Relaxed structures from a DFT study of the reaction BCl2* → BCl* + Cl* (decomposition of an adsorbed fragment; the group's Cl moves to a surface Ge atom that is two bonds from its site, and its B atom bonds to a surface Ge atom that is two bonds from its site) at the two atoms of one dimer (Ge-BCl2 and Ge-Cl) on otherwise clean Ge(001)-2×1

They can include metastable forms and reference structures, such as a clean host or a free molecule. Learned potentials proposed many of the starting structures, and made any amorphous part.

A slab (BCl3Ge112H32), relaxed in r2SCAN+rVV10 with the first 64 atoms held:
148
Lattice="16.001 0 0 0 16.001 0 0 0 25" pbc="T T F"
H 2 0.829 6
H 6 0.829 6
H 10.001 0.829 6
H 14.001 0.829 6
H 2 3.171 6
H 6 3.171 6
H 10.001 3.171 6
H 14.001 3.171 6
H 2 4.829 6
H 6 4.829 6
H 10.001 4.829 6
H 14.001 4.829 6
H 2 7.171 6
H 6 7.171 6
H 10.001 7.171 6
H 14.001 7.171 6
H 2 8.83 6
H 6 8.83 6
H 10.001 8.83 6
H 14.001 8.83 6
H 2 11.172 6
H 6 11.172 6
H 10.001 11.172 6
H 14.001 11.172 6
H 2 12.83 6
H 6 12.83 6
H 10.001 12.83 6
H 14.001 12.83 6
H 2 15.172 6
H 6 15.172 6
H 10.001 15.172 6
H 14.001 15.172 6
Ge 2 2 7
Ge 6 2 7
Ge 10.001 2 7
Ge 14.001 2 7
Ge 2 6 7
Ge 6 6 7
Ge 10.001 6 7
Ge 14.001 6 7
Ge 2 10.001 7
Ge 6 10.001 7
Ge 10.001 10.001 7
Ge 14.001 10.001 7
Ge 2 14.001 7
Ge 6 14.001 7
Ge 10.001 14.001 7
Ge 14.001 14.001 7
Ge 0 2 8.414
Ge 4 2 8.414
Ge 8.001 2 8.414
Ge 12.001 2 8.414
Ge 0 6 8.414
Ge 4 6 8.414
Ge 8.001 6 8.414
Ge 12.001 6 8.414
Ge 0 10.001 8.414
Ge 4 10.001 8.414
Ge 8.001 10.001 8.414
Ge 12.001 10.001 8.414
Ge 0 14.001 8.414
Ge 4 14.001 8.414
Ge 8.001 14.001 8.414
Ge 12.001 14.001 8.414
Ge 4.064 0 9.823
Ge 7.991 0 9.828
Ge 12.064 0 9.825
Ge 15.987 0 9.827
Ge 4.016 4 9.825
Ge 7.939 3.999 9.824
Ge 12.014 3.997 9.821
Ge 15.943 3.999 9.821
Ge 4.065 8.001 9.825
Ge 7.977 8.001 9.821
Ge 12.049 8.001 9.82
Ge 15.991 8.001 9.826
Ge 4.019 12 9.826
Ge 7.941 12.002 9.825
Ge 12.015 12.003 9.82
Ge 15.944 12.002 9.821
Ge 2.034 0.001 11.144
Ge 1.97 4.002 11.146
Ge 9.974 3.998 11.141
Ge 2.034 8.001 11.15
Ge 10.018 8 11.14
Ge 1.972 12.001 11.145
Ge 9.976 11.999 11.143
Ge 10.037 0.001 11.154
Ge 6.03 0 11.33
Ge 14.028 0.001 11.334
Ge 5.971 4.005 11.332
Ge 13.973 3.992 11.319
Ge 6.027 7.999 11.338
Ge 14.02 8.001 11.315
Ge 5.975 11.994 11.335
Ge 13.974 12.012 11.318
Ge 2 2.001 12.535
Ge 9.994 2.004 12.544
Ge 2 5.999 12.54
Ge 9.955 5.995 12.508
Ge 2.001 10.003 12.539
Ge 9.963 10.003 12.514
Ge 2 14.002 12.532
Ge 9.997 13.996 12.539
Ge 5.996 2.001 12.788
Ge 14.001 2.002 12.795
Ge 6.008 5.997 12.801
Ge 14.019 5.998 12.768
Ge 6.014 10 12.806
Ge 14.022 10.007 12.764
Ge 5.995 14 12.788
Ge 14.001 14.001 12.797
Ge 3.912 1.873 14.13
Ge 11.914 1.857 14.14
Ge 0.087 2.13 14.131
Ge 8.076 2.128 14.136
Ge 0.085 5.868 14.134
Ge 8.109 5.902 14.111
Ge 11.903 6 14.051
Ge 3.917 6.132 14.134
Ge 3.918 9.869 14.132
Ge 11.911 10.007 14.058
Ge 0.086 10.132 14.133
Ge 8.119 10.094 14.124
Ge 0.09 13.87 14.13
Ge 8.079 13.869 14.128
Ge 3.911 14.13 14.129
Ge 11.912 14.148 14.139
Ge 0.988 0 14.916
Ge 10.944 3.943 14.941
Ge 3.013 4.004 14.918
Ge 0.978 8 14.915
Ge 3.014 11.998 14.916
Ge 10.945 12.063 14.947
Ge 8.979 15.999 14.917
Ge 8.639 7.98 15.311
Ge 11.149 8.005 15.271
Ge 3.378 0.001 15.743
Ge 0.62 3.998 15.75
Ge 8.562 4.021 15.74
Ge 3.366 8.002 15.748
Ge 0.621 12.002 15.749
Ge 8.563 11.989 15.747
Ge 11.37 0.002 15.753
B 7.939 8.057 17.236
Cl 12.03 7.972 17.278
Cl 6.577 7.058 17.693
Cl 8.616 9.164 18.396

A slab (BCl3Ge112H32), relaxed in r2SCAN+rVV10 with the first 64 atoms held:
148
Lattice="16.001 0 0 0 16.001 0 0 0 25" pbc="T T F"
H 2 0.829 6
H 6 0.829 6
H 10.001 0.829 6
H 14.001 0.829 6
H 2 3.171 6
H 6 3.171 6
H 10.001 3.171 6
H 14.001 3.171 6
H 2 4.829 6
H 6 4.829 6
H 10.001 4.829 6
H 14.001 4.829 6
H 2 7.171 6
H 6 7.171 6
H 10.001 7.171 6
H 14.001 7.171 6
H 2 8.83 6
H 6 8.83 6
H 10.001 8.83 6
H 14.001 8.83 6
H 2 11.172 6
H 6 11.172 6
H 10.001 11.172 6
H 14.001 11.172 6
H 2 12.83 6
H 6 12.83 6
H 10.001 12.83 6
H 14.001 12.83 6
H 2 15.172 6
H 6 15.172 6
H 10.001 15.172 6
H 14.001 15.172 6
Ge 2 2 7
Ge 6 2 7
Ge 10.001 2 7
Ge 14.001 2 7
Ge 2 6 7
Ge 6 6 7
Ge 10.001 6 7
Ge 14.001 6 7
Ge 2 10.001 7
Ge 6 10.001 7
Ge 10.001 10.001 7
Ge 14.001 10.001 7
Ge 2 14.001 7
Ge 6 14.001 7
Ge 10.001 14.001 7
Ge 14.001 14.001 7
Ge 0 2 8.414
Ge 4 2 8.414
Ge 8.001 2 8.414
Ge 12.001 2 8.414
Ge 0 6 8.414
Ge 4 6 8.414
Ge 8.001 6 8.414
Ge 12.001 6 8.414
Ge 0 10.001 8.414
Ge 4 10.001 8.414
Ge 8.001 10.001 8.414
Ge 12.001 10.001 8.414
Ge 0 14.001 8.414
Ge 4 14.001 8.414
Ge 8.001 14.001 8.414
Ge 12.001 14.001 8.414
Ge 4.014 0 9.828
Ge 7.939 0 9.827
Ge 12.009 0 9.83
Ge 15.936 0 9.824
Ge 4.058 3.998 9.821
Ge 7.985 3.997 9.818
Ge 12.063 3.998 9.823
Ge 15.986 4 9.825
Ge 4.012 8 9.825
Ge 7.952 8 9.823
Ge 12.023 8 9.821
Ge 15.938 8.001 9.826
Ge 4.058 12.002 9.821
Ge 7.986 12.005 9.819
Ge 12.063 12.002 9.823
Ge 15.987 12.002 9.825
Ge 1.967 0.001 11.145
Ge 2.031 4.003 11.146
Ge 10.026 3.998 11.134
Ge 1.968 8.001 11.149
Ge 9.985 8.001 11.144
Ge 2.031 12.002 11.146
Ge 10.027 12.006 11.136
Ge 9.963 0 11.162
Ge 5.974 -0.001 11.335
Ge 13.969 0 11.333
Ge 6.027 3.99 11.319
Ge 14.031 4.001 11.33
Ge 5.98 8 11.318
Ge 13.973 8 11.337
Ge 6.027 12.009 11.319
Ge 14.031 11.999 11.331
Ge 2 2.002 12.533
Ge 10.007 2.011 12.543
Ge 1.999 6 12.541
Ge 10.043 5.989 12.506
Ge 2 10.003 12.537
Ge 10.042 10.013 12.505
Ge 2.001 14.002 12.536
Ge 10.006 13.993 12.548
Ge 6.001 2.002 12.798
Ge 14.002 2.001 12.793
Ge 5.983 5.994 12.767
Ge 13.995 5.994 12.797
Ge 5.982 10.005 12.768
Ge 13.996 10.006 12.798
Ge 6.001 13.998 12.796
Ge 14.002 13.999 12.792
Ge 8.099 6.011 14.048
Ge 8.099 9.989 14.048
Ge 0.089 1.87 14.13
Ge 8.089 1.864 14.141
Ge 3.911 2.128 14.129
Ge 11.92 2.135 14.139
Ge 3.915 5.867 14.136
Ge 11.895 5.867 14.111
Ge 0.083 6.128 14.133
Ge 0.085 9.868 14.132
Ge 3.913 10.13 14.133
Ge 11.893 10.133 14.11
Ge 3.914 13.868 14.132
Ge 11.923 13.865 14.143
Ge 0.088 14.127 14.131
Ge 8.088 14.135 14.143
Ge 11.02 -0.001 14.915
Ge 0.985 4 14.921
Ge 3.013 7.998 14.916
Ge 0.986 11.996 14.919
Ge 3.013 15.998 14.915
Ge 9.045 3.955 14.96
Ge 9.044 12.044 14.961
Ge 11.308 8 15.198
Ge 8.787 8 15.297
Ge 8.631 0 15.746
Ge 3.38 3.995 15.749
Ge 0.623 7.998 15.749
Ge 3.38 12 15.75
Ge 0.623 15.999 15.743
Ge 11.436 4.014 15.769
Ge 11.435 11.985 15.769
B 8.289 7.998 17.282
Cl 11.948 8.003 17.305
Cl 8.129 6.487 18.138
Cl 8.098 9.507 18.135

A slab (BCl3Ge112H34), relaxed in r2SCAN+rVV10 with the first 64 atoms held:
150
Lattice="16.001 0 0 0 16.001 0 0 0 25" pbc="T T F"
H 2 0.829 6
H 6 0.829 6
H 10.001 0.829 6
H 14.001 0.829 6
H 2 3.171 6
H 6 3.171 6
H 10.001 3.171 6
H 14.001 3.171 6
H 2 4.829 6
H 6 4.829 6
H 10.001 4.829 6
H 14.001 4.829 6
H 2 7.171 6
H 6 7.171 6
H 10.001 7.171 6
H 14.001 7.171 6
H 2 8.83 6
H 6 8.83 6
H 10.001 8.83 6
H 14.001 8.83 6
H 2 11.172 6
H 6 11.172 6
H 10.001 11.172 6
H 14.001 11.172 6
H 2 12.83 6
H 6 12.83 6
H 10.001 12.83 6
H 14.001 12.83 6
H 2 15.172 6
H 6 15.172 6
H 10.001 15.172 6
H 14.001 15.172 6
Ge 2 2 7
Ge 6 2 7
Ge 10.001 2 7
Ge 14.001 2 7
Ge 2 6 7
Ge 6 6 7
Ge 10.001 6 7
Ge 14.001 6 7
Ge 2 10.001 7
Ge 6 10.001 7
Ge 10.001 10.001 7
Ge 14.001 10.001 7
Ge 2 14.001 7
Ge 6 14.001 7
Ge 10.001 14.001 7
Ge 14.001 14.001 7
Ge 0 2 8.414
Ge 4 2 8.414
Ge 8.001 2 8.414
Ge 12.001 2 8.414
Ge 0 6 8.414
Ge 4 6 8.414
Ge 8.001 6 8.414
Ge 12.001 6 8.414
Ge 0 10.001 8.414
Ge 4 10.001 8.414
Ge 8.001 10.001 8.414
Ge 12.001 10.001 8.414
Ge 0 14.001 8.414
Ge 4 14.001 8.414
Ge 8.001 14.001 8.414
Ge 12.001 14.001 8.414
Ge 4.024 0.006 9.841
Ge 7.962 0.004 9.837
Ge 12.01 0.007 9.837
Ge 15.939 0 9.823
Ge 4.039 3.993 9.809
Ge 7.973 3.999 9.811
Ge 12.053 3.987 9.817
Ge 15.981 3.994 9.822
Ge 4.013 8.007 9.817
Ge 7.961 8.003 9.822
Ge 12.044 8.012 9.801
Ge 15.962 8.005 9.81
Ge 4.057 11.996 9.831
Ge 7.976 11.997 9.825
Ge 12.028 11.994 9.844
Ge 15.972 12.002 9.833
Ge 2.021 3.997 11.144
Ge 10.01 3.964 11.121
Ge 1.978 8 11.148
Ge 10.016 8.03 11.114
Ge 2.023 11.999 11.149
Ge 1.968 15.998 11.15
Ge 9.978 0.017 11.194
Ge 9.985 11.977 11.187
Ge 6.002 3.992 11.292
Ge 14.023 3.976 11.321
Ge 5.976 8.015 11.303
Ge 14.001 8.014 11.298
Ge 6.03 11.989 11.342
Ge 14.006 12.011 11.341
Ge 13.976 15.998 11.333
Ge 6.002 0.018 11.352
Ge 10.139 6 12.397
Ge 1.988 1.999 12.538
Ge 2.023 5.997 12.53
Ge 1.997 9.999 12.54
Ge 1.997 13.997 12.542
Ge 10.025 13.998 12.54
Ge 9.985 2.024 12.601
Ge 9.971 9.962 12.576
Ge 5.96 6 12.708
Ge 14.079 6.002 12.722
Ge 5.99 2.037 12.822
Ge 13.973 1.99 12.808
Ge 5.993 9.977 12.82
Ge 14.015 9.997 12.781
Ge 5.983 14.004 12.79
Ge 13.978 14.009 12.812
Ge 8.166 6.026 13.763
Ge 11.987 5.97 13.984
Ge 0.068 1.858 14.129
Ge 3.893 2.141 14.142
Ge 3.926 5.867 14.132
Ge 0.111 6.126 14.118
Ge 0.087 9.861 14.14
Ge 11.907 10.021 14.076
Ge 3.904 10.129 14.142
Ge 3.907 13.869 14.143
Ge 8.093 13.999 14.092
Ge 0.077 14.126 14.131
Ge 11.876 14.099 14.145
Ge 11.874 1.924 14.153
Ge 8.059 2.187 14.238
Ge 8.084 9.869 14.189
Ge 3.009 0.002 14.922
Ge 0.973 3.986 14.904
Ge 3.016 7.994 14.919
Ge 0.98 11.997 14.92
Ge 9.076 0.068 15.01
Ge 11.304 7.944 15.232
Ge 11.352 4.034 15.299
Ge 8.807 11.964 15.323
Ge 11.313 12.027 15.345
Ge 8.876 4.25 15.447
Ge 8.82 7.81 15.462
Ge 11.456 0.009 15.741
Ge 0.618 15.994 15.745
Ge 3.358 4.01 15.754
Ge 0.621 7.986 15.755
Ge 3.374 11.998 15.762
B 7.957 6.011 16.072
H 11.889 4.123 16.735
Cl 6.29 6.002 16.67
H 11.78 11.978 16.806
Cl 12.158 7.88 17.247
Cl 8.053 12.053 17.374

A slab (BCl3Ge112H32), relaxed in r2SCAN+rVV10 with the first 64 atoms held:
148
Lattice="16.001 0 0 0 16.001 0 0 0 25" pbc="T T F"
H 2 0.829 6
H 6 0.829 6
H 10.001 0.829 6
H 14.001 0.829 6
H 2 3.171 6
H 6 3.171 6
H 10.001 3.171 6
H 14.001 3.171 6
H 2 4.829 6
H 6 4.829 6
H 10.001 4.829 6
H 14.001 4.829 6
H 2 7.171 6
H 6 7.171 6
H 10.001 7.171 6
H 14.001 7.171 6
H 2 8.83 6
H 6 8.83 6
H 10.001 8.83 6
H 14.001 8.83 6
H 2 11.172 6
H 6 11.172 6
H 10.001 11.172 6
H 14.001 11.172 6
H 2 12.83 6
H 6 12.83 6
H 10.001 12.83 6
H 14.001 12.83 6
H 2 15.172 6
H 6 15.172 6
H 10.001 15.172 6
H 14.001 15.172 6
Ge 2 2 7
Ge 6 2 7
Ge 10.001 2 7
Ge 14.001 2 7
Ge 2 6 7
Ge 6 6 7
Ge 10.001 6 7
Ge 14.001 6 7
Ge 2 10.001 7
Ge 6 10.001 7
Ge 10.001 10.001 7
Ge 14.001 10.001 7
Ge 2 14.001 7
Ge 6 14.001 7
Ge 10.001 14.001 7
Ge 14.001 14.001 7
Ge 0 2 8.414
Ge 4 2 8.414
Ge 8.001 2 8.414
Ge 12.001 2 8.414
Ge 0 6 8.414
Ge 4 6 8.414
Ge 8.001 6 8.414
Ge 12.001 6 8.414
Ge 0 10.001 8.414
Ge 4 10.001 8.414
Ge 8.001 10.001 8.414
Ge 12.001 10.001 8.414
Ge 0 14.001 8.414
Ge 4 14.001 8.414
Ge 8.001 14.001 8.414
Ge 12.001 14.001 8.414
Ge 4.026 0.006 9.839
Ge 7.965 0.004 9.842
Ge 12.009 0.007 9.841
Ge 15.943 0 9.821
Ge 4.038 3.993 9.809
Ge 7.97 3.998 9.813
Ge 12.052 3.986 9.819
Ge 15.982 3.994 9.821
Ge 4.01 8.008 9.814
Ge 7.959 8.003 9.822
Ge 12.042 8.012 9.801
Ge 15.962 8.005 9.809
Ge 4.057 11.996 9.831
Ge 7.975 11.998 9.826
Ge 12.029 11.994 9.844
Ge 15.973 12.002 9.832
Ge 2.021 3.997 11.144
Ge 10.007 3.961 11.125
Ge 1.977 8 11.148
Ge 10.015 8.031 11.116
Ge 2.023 11.999 11.149
Ge 1.971 15.998 11.149
Ge 9.983 0.014 11.21
Ge 9.986 11.973 11.186
Ge 6 3.992 11.294
Ge 14.024 3.977 11.319
Ge 5.97 8.017 11.298
Ge 14.001 8.014 11.295
Ge 6.029 11.989 11.344
Ge 14.008 12.009 11.339
Ge 13.98 15.997 11.329
Ge 6 0.019 11.351
Ge 10.129 5.996 12.4
Ge 1.989 1.999 12.537
Ge 2.022 5.997 12.53
Ge 1.997 9.999 12.541
Ge 1.997 13.997 12.541
Ge 9.973 2.033 12.621
Ge 9.963 9.967 12.58
Ge 10.014 13.98 12.553
Ge 5.952 6.005 12.705
Ge 14.08 6.004 12.721
Ge 5.987 2.036 12.824
Ge 13.986 1.989 12.803
Ge 5.99 9.975 12.819
Ge 14.018 9.996 12.779
Ge 5.979 14.007 12.789
Ge 13.986 14.006 12.809
Ge 8.153 6.051 13.763
Ge 11.991 5.964 13.985
Ge 0.073 1.856 14.13
Ge 3.891 2.143 14.143
Ge 3.923 5.87 14.132
Ge 0.11 6.127 14.118
Ge 0.087 9.859 14.14
Ge 11.913 10.027 14.076
Ge 3.903 10.131 14.143
Ge 3.905 13.871 14.143
Ge 8.079 14.001 14.103
Ge 0.081 14.125 14.13
Ge 11.891 14.093 14.144
Ge 11.895 1.913 14.151
Ge 8.076 9.867 14.192
Ge 8.041 2.196 14.265
Ge 3.008 0.003 14.923
Ge 0.972 3.987 14.903
Ge 3.014 7.997 14.921
Ge 0.98 11.995 14.92
Ge 9.068 0.075 15
Ge 11.305 7.945 15.221
Ge 11.366 4.025 15.313
Ge 8.803 11.962 15.325
Ge 8.887 4.264 15.442
Ge 11.327 12.025 15.378
Ge 8.821 7.82 15.474
Ge 11.451 0.003 15.72
Ge 0.617 15.993 15.748
Ge 3.356 4.012 15.754
Ge 0.618 7.986 15.757
Ge 3.373 12 15.762
B 7.953 6.014 16.059
Cl 6.288 6.005 16.665
Cl 12.171 7.878 17.231
Cl 8.01 12.039 17.363

A slab (BCl3Ge112H32), relaxed in r2SCAN+rVV10 with the first 64 atoms held:
148
Lattice="16.001 0 0 0 16.001 0 0 0 25" pbc="T T F"
H 2 0.829 6
H 6 0.829 6
H 10.001 0.829 6
H 14.001 0.829 6
H 2 3.171 6
H 6 3.171 6
H 10.001 3.171 6
H 14.001 3.171 6
H 2 4.829 6
H 6 4.829 6
H 10.001 4.829 6
H 14.001 4.829 6
H 2 7.171 6
H 6 7.171 6
H 10.001 7.171 6
H 14.001 7.171 6
H 2 8.83 6
H 6 8.83 6
H 10.001 8.83 6
H 14.001 8.83 6
H 2 11.172 6
H 6 11.172 6
H 10.001 11.172 6
H 14.001 11.172 6
H 2 12.83 6
H 6 12.83 6
H 10.001 12.83 6
H 14.001 12.83 6
H 2 15.172 6
H 6 15.172 6
H 10.001 15.172 6
H 14.001 15.172 6
Ge 2 2 7
Ge 6 2 7
Ge 10.001 2 7
Ge 14.001 2 7
Ge 2 6 7
Ge 6 6 7
Ge 10.001 6 7
Ge 14.001 6 7
Ge 2 10.001 7
Ge 6 10.001 7
Ge 10.001 10.001 7
Ge 14.001 10.001 7
Ge 2 14.001 7
Ge 6 14.001 7
Ge 10.001 14.001 7
Ge 14.001 14.001 7
Ge 0 2 8.414
Ge 4 2 8.414
Ge 8.001 2 8.414
Ge 12.001 2 8.414
Ge 0 6 8.414
Ge 4 6 8.414
Ge 8.001 6 8.414
Ge 12.001 6 8.414
Ge 0 10.001 8.414
Ge 4 10.001 8.414
Ge 8.001 10.001 8.414
Ge 12.001 10.001 8.414
Ge 0 14.001 8.414
Ge 4 14.001 8.414
Ge 8.001 14.001 8.414
Ge 12.001 14.001 8.414
Ge 4.057 4.005 9.826
Ge 7.977 4.002 9.825
Ge 12.039 4.007 9.84
Ge 15.982 4.001 9.825
Ge 4.008 7.991 9.818
Ge 7.963 8 9.832
Ge 12.042 7.991 9.808
Ge 15.948 7.995 9.819
Ge 4.032 12.005 9.801
Ge 7.971 12.02 9.833
Ge 12.061 12.029 9.835
Ge 15.991 12.001 9.809
Ge 4.024 15.991 9.837
Ge 7.947 15.995 9.833
Ge 12.015 15.989 9.832
Ge 15.941 15.999 9.822
Ge 1.971 0.003 11.147
Ge 2.027 4.006 11.148
Ge 1.97 7.997 11.148
Ge 10.02 7.984 11.128
Ge 2.02 11.998 11.144
Ge 9.974 0.01 11.169
Ge 9.995 4.071 11.168
Ge 10.015 12.046 11.168
Ge 6.024 4.009 11.333
Ge 14.024 4.006 11.327
Ge 5.971 7.966 11.303
Ge 13.988 7.975 11.319
Ge 5.985 11.985 11.288
Ge 14.047 11.982 11.31
Ge 13.975 15.996 11.33
Ge 5.994 15.972 11.356
Ge 10.145 10.015 12.445
Ge 1.999 2.003 12.536
Ge 10.006 2.034 12.496
Ge 1.994 6.001 12.549
Ge 2.014 10.001 12.531
Ge 1.988 14 12.528
Ge 9.989 6.044 12.598
Ge 5.947 9.98 12.707
Ge 9.943 14.096 12.716
Ge 5.972 1.994 12.777
Ge 14.002 2.001 12.778
Ge 6.006 6.004 12.824
Ge 13.97 5.988 12.806
Ge 14.031 9.98 12.755
Ge 5.959 13.934 12.814
Ge 14.027 13.975 12.766
Ge 8.145 9.915 13.762
Ge 8.089 1.994 14.044
Ge 0.082 1.875 14.121
Ge 3.905 2.129 14.14
Ge 11.901 2.153 14.088
Ge 11.881 5.831 14.143
Ge 3.912 5.859 14.142
Ge 0.067 6.129 14.132
Ge 0.092 9.854 14.114
Ge 3.915 10.117 14.131
Ge 11.958 10.08 14.069
Ge 11.988 13.703 14.148
Ge 3.876 13.841 14.144
Ge 0.086 14.119 14.125
Ge 8.095 6.039 14.193
Ge 7.951 13.602 14.326
Ge 0.98 4.005 14.916
Ge 3.011 7.986 14.919
Ge 0.973 11.982 14.904
Ge 8.825 15.811 14.928
Ge 11.3 15.908 14.87
Ge 3.007 15.993 14.911
Ge 11.334 7.994 15.187
Ge 8.916 3.968 15.363
Ge 8.842 8.112 15.433
Ge 8.98 11.625 15.496
Ge 0.615 -0.001 15.731
Ge 0.615 7.997 15.75
Ge 3.373 3.995 15.764
Ge 11.463 3.964 15.814
Ge 11.52 11.85 15.766
Ge 3.357 11.972 15.758
B 7.95 9.898 16.041
Cl 6.283 9.907 16.644
Cl 12.115 8.099 17.239
Cl 7.871 3.875 17.298

A slab (BCl3Ge112H32), relaxed in r2SCAN+rVV10 with the first 64 atoms held:
148
Lattice="16.001 0 0 0 16.001 0 0 0 25" pbc="T T F"
H 2 0.829 6
H 6 0.829 6
H 10.001 0.829 6
H 14.001 0.829 6
H 2 3.171 6
H 6 3.171 6
H 10.001 3.171 6
H 14.001 3.171 6
H 2 4.829 6
H 6 4.829 6
H 10.001 4.829 6
H 14.001 4.829 6
H 2 7.171 6
H 6 7.171 6
H 10.001 7.171 6
H 14.001 7.171 6
H 2 8.83 6
H 6 8.83 6
H 10.001 8.83 6
H 14.001 8.83 6
H 2 11.172 6
H 6 11.172 6
H 10.001 11.172 6
H 14.001 11.172 6
H 2 12.83 6
H 6 12.83 6
H 10.001 12.83 6
H 14.001 12.83 6
H 2 15.172 6
H 6 15.172 6
H 10.001 15.172 6
H 14.001 15.172 6
Ge 2 2 7
Ge 6 2 7
Ge 10.001 2 7
Ge 14.001 2 7
Ge 2 6 7
Ge 6 6 7
Ge 10.001 6 7
Ge 14.001 6 7
Ge 2 10.001 7
Ge 6 10.001 7
Ge 10.001 10.001 7
Ge 14.001 10.001 7
Ge 2 14.001 7
Ge 6 14.001 7
Ge 10.001 14.001 7
Ge 14.001 14.001 7
Ge 0 2 8.414
Ge 4 2 8.414
Ge 8.001 2 8.414
Ge 12.001 2 8.414
Ge 0 6 8.414
Ge 4 6 8.414
Ge 8.001 6 8.414
Ge 12.001 6 8.414
Ge 0 10.001 8.414
Ge 4 10.001 8.414
Ge 8.001 10.001 8.414
Ge 12.001 10.001 8.414
Ge 0 14.001 8.414
Ge 4 14.001 8.414
Ge 8.001 14.001 8.414
Ge 12.001 14.001 8.414
Ge 4.041 4.004 9.828
Ge 7.962 4.005 9.825
Ge 12.047 4.008 9.835
Ge 15.986 3.997 9.816
Ge 3.996 7.992 9.821
Ge 7.942 8.003 9.833
Ge 12.049 7.989 9.812
Ge 15.961 7.995 9.821
Ge 0.008 12 9.812
Ge 4.024 12.003 9.807
Ge 7.961 12.02 9.841
Ge 12.072 12.032 9.835
Ge 4.019 15.991 9.832
Ge 7.937 15.994 9.829
Ge 12.023 15.992 9.832
Ge 15.95 15.998 9.818
Ge 9.994 4.082 11.149
Ge 10.007 8.002 11.11
Ge 1.976 15.995 11.149
Ge 9.969 0.009 11.154
Ge 2.011 4.008 11.154
Ge 1.97 7.998 11.17
Ge 2.024 11.97 11.172
Ge 10.021 12.049 11.161
Ge 6.013 4.02 11.338
Ge 14.031 4.006 11.318
Ge 5.956 7.981 11.314
Ge 13.998 7.976 11.318
Ge 5.976 11.967 11.303
Ge 14.06 11.976 11.304
Ge 13.987 15.992 11.328
Ge 5.989 15.965 11.354
Ge 10.146 10.022 12.446
Ge 1.999 1.995 12.527
Ge 10.026 2.048 12.472
Ge 2.01 5.988 12.545
Ge 1.997 13.993 12.528
Ge 9.998 6.053 12.587
Ge 2.052 9.986 12.576
Ge 9.959 14.119 12.726
Ge 5.938 1.995 12.763
Ge 14.046 2.002 12.768
Ge 5.935 6.014 12.833
Ge 14.024 5.981 12.798
Ge 5.906 9.977 12.755
Ge 14.073 9.981 12.753
Ge 5.943 13.928 12.814
Ge 14.068 13.972 12.759
Ge 8.141 9.929 13.756
Ge 8.063 1.944 14.031
Ge 11.986 10.069 14.044
Ge 0.109 1.878 14.136
Ge 3.887 2.135 14.147
Ge 11.929 2.109 14.051
Ge 11.912 5.866 14.113
Ge 0.098 6.155 14.145
Ge 0.112 9.822 14.137
Ge 12.028 13.686 14.128
Ge 0.114 14.104 14.138
Ge 3.845 5.917 14.155
Ge 8.044 6.135 14.189
Ge 3.884 10.042 14.214
Ge 3.871 13.825 14.162
Ge 7.951 13.596 14.312
Ge 1.006 4.021 14.906
Ge 0.993 11.956 14.905
Ge 8.868 15.786 14.937
Ge 11.334 15.88 14.883
Ge 3.011 15.985 14.911
Ge 9.085 4.003 14.96
Ge 11.356 8.004 15.197
Ge 3.103 7.958 15.328
Ge 8.871 8.158 15.457
Ge 9.041 11.653 15.465
Ge 11.476 3.957 15.725
Ge 11.565 11.846 15.739
Ge 0.619 15.993 15.738
Ge 3.385 4.018 15.752
Ge 0.569 7.991 15.814
Ge 3.359 11.959 15.774
B 7.988 9.964 16.044
Cl 6.348 10.032 16.672
Cl 12.128 8.09 17.248
Cl 3.906 7.781 17.377
